Relaxed surfaces of NaZr3N2O2 (R-3m)

Miller indices refer to the conventional cell with roughly a = 3.2 Å, c = 31.9 Å. A slab's termination, or an adsorbate's site, needn't be the most stable one. Unless it was free, the lattice is the bulk crystal's, which may come from another functional.

A (0001) slab (4 N, 2 Na, 4 O and 6 Zr atoms), relaxed in r2SCAN:
16
Lattice="3.2274 0 0 0 5.5901 0 0 0 25.8072" pbc="T T F"
Na 0 5.509 7.578
O 1.614 0.864 9.087
O 0 3.77 9.176
Zr 0 1.878 10.235
Zr 1.614 4.643 10.338
N 0 0.033 11.517
N 1.614 2.763 11.503
Zr 1.614 0.932 12.904
Zr 0 3.727 12.904
N 0 1.83 14.29
N 1.614 4.69 14.304
Zr 1.614 2.811 15.469
Zr 0 5.575 15.572
O 0 3.683 16.631
O 1.614 1 16.72
Na 0 1.944 18.23

A (0001) slab with CO added as an adsorbate (1 C, 8 N, 4 Na, 9 O and 12 Zr atoms), relaxed in r2SCAN with the first 22 atoms held:
34
Lattice="3.2274 5.5901 0 -3.2274 5.5901 0 0 0 25.8072" pbc="T T F"
Na 0 5.509 6.328
Na 0 11.099 6.328
O -1.614 6.454 7.837
O 1.614 6.454 7.837
O 0 3.77 7.926
O 0 9.36 7.926
Zr 0 1.878 8.985
Zr 0 7.468 8.985
Zr -1.614 4.643 9.088
Zr 1.614 4.643 9.088
N 0 0.033 10.267
N 0 5.623 10.267
N -1.614 8.353 10.253
N 1.614 8.353 10.253
Zr 0 3.727 11.654
Zr -1.614 6.522 11.654
Zr 1.614 6.522 11.654
Zr 0 9.317 11.654
N 0 1.83 13.04
N 0 7.42 13.04
N -1.614 4.69 13.054
N 1.614 4.69 13.054
Zr -1.614 2.81 14.221
Zr 1.614 2.811 14.216
Zr 0.001 5.572 14.314
Zr -0.001 11.162 14.314
O 0.001 3.683 15.386
O -0.001 9.273 15.386
O -1.614 6.579 15.457
O 1.614 6.583 15.471
Na 0.033 1.94 16.961
Na -0.033 7.53 16.961
C -1.615 7.811 19.035
O -1.615 7.986 20.172

A (0001) slab with CO added as an adsorbate (1 C, 8 N, 4 Na, 9 O and 12 Zr atoms), relaxed in r2SCAN with the first 22 atoms held:
34
Lattice="3.2274 5.5901 0 -3.2274 5.5901 0 0 0 25.8072" pbc="T T F"
Na 0 5.509 6.328
Na 0 11.099 6.328
O -1.614 6.454 7.837
O 1.614 6.454 7.837
O 0 3.77 7.926
O 0 9.36 7.926
Zr 0 1.878 8.985
Zr 0 7.468 8.985
Zr -1.614 4.643 9.088
Zr 1.614 4.643 9.088
N 0 0.033 10.267
N 0 5.623 10.267
N -1.614 8.353 10.253
N 1.614 8.353 10.253
Zr 0 3.727 11.654
Zr -1.614 6.522 11.654
Zr 1.614 6.522 11.654
Zr 0 9.317 11.654
N 0 1.83 13.04
N 0 7.42 13.04
N -1.614 4.69 13.054
N 1.614 4.69 13.054
Zr -1.612 2.811 14.219
Zr 1.612 2.811 14.22
Zr 0 5.57 14.312
Zr 0 11.164 14.31
O 0 3.678 15.39
O 0 9.276 15.374
O -1.61 6.582 15.477
O 1.61 6.582 15.476
Na 0 7.52 16.934
Na 0.001 1.889 16.969
C -0.051 9.685 18.184
O -0.052 10.84 18.289

A (0001) slab (8 N, 4 Na, 8 O and 12 Zr atoms), relaxed in HSE06+D4 with the first 22 atoms held:
32
Lattice="3.2274 5.5901 0 -3.2274 5.5901 0 0 0 25.8072" pbc="T T F"
Na 0 5.509 6.328
Na 0 11.099 6.328
O -1.614 6.454 7.837
O 1.614 6.454 7.837
O 0 3.77 7.926
O 0 9.36 7.926
Zr 0 1.878 8.985
Zr 0 7.468 8.985
Zr -1.614 4.643 9.088
Zr 1.614 4.643 9.088
N 0 0.033 10.267
N 0 5.623 10.267
N -1.614 8.353 10.253
N 1.614 8.353 10.253
Zr 0 3.727 11.654
Zr -1.614 6.522 11.654
Zr 1.614 6.522 11.654
Zr 0 9.317 11.654
N 0 1.83 13.04
N 0 7.42 13.04
N -1.614 4.69 13.054
N 1.614 4.69 13.054
Zr -1.614 2.811 14.196
Zr 1.614 2.811 14.196
Zr 0 5.578 14.297
Zr 0 11.168 14.297
O 0 3.687 15.341
O 0 9.277 15.341
O -1.614 6.587 15.424
O 1.614 6.587 15.424
Na 0 1.959 16.967
Na 0 7.549 16.967

A (0001) slab with CO added as an adsorbate (1 C, 8 N, 4 Na, 9 O and 12 Zr atoms), relaxed in HSE06+D4 with the first 22 atoms held:
34
Lattice="3.2274 5.5901 0 -3.2274 5.5901 0 0 0 25.8072" pbc="T T F"
Na 0 5.509 6.328
Na 0 11.099 6.328
O -1.614 6.454 7.837
O 1.614 6.454 7.837
O 0 3.77 7.926
O 0 9.36 7.926
Zr 0 1.878 8.985
Zr 0 7.468 8.985
Zr -1.614 4.643 9.088
Zr 1.614 4.643 9.088
N 0 0.033 10.267
N 0 5.623 10.267
N -1.614 8.353 10.253
N 1.614 8.353 10.253
Zr 0 3.727 11.654
Zr -1.614 6.522 11.654
Zr 1.614 6.522 11.654
Zr 0 9.317 11.654
N 0 1.83 13.04
N 0 7.42 13.04
N -1.614 4.69 13.054
N 1.614 4.69 13.054
Zr -1.614 2.809 14.2
Zr 1.614 2.809 14.198
Zr 0 5.575 14.297
Zr 0 11.165 14.297
O 0.001 3.687 15.348
O -0.001 9.277 15.348
O -1.614 6.583 15.426
O 1.614 6.584 15.429
Na 0.019 1.957 16.946
Na -0.019 7.547 16.946
C -1.614 7.786 19.041
O -1.614 7.933 20.172
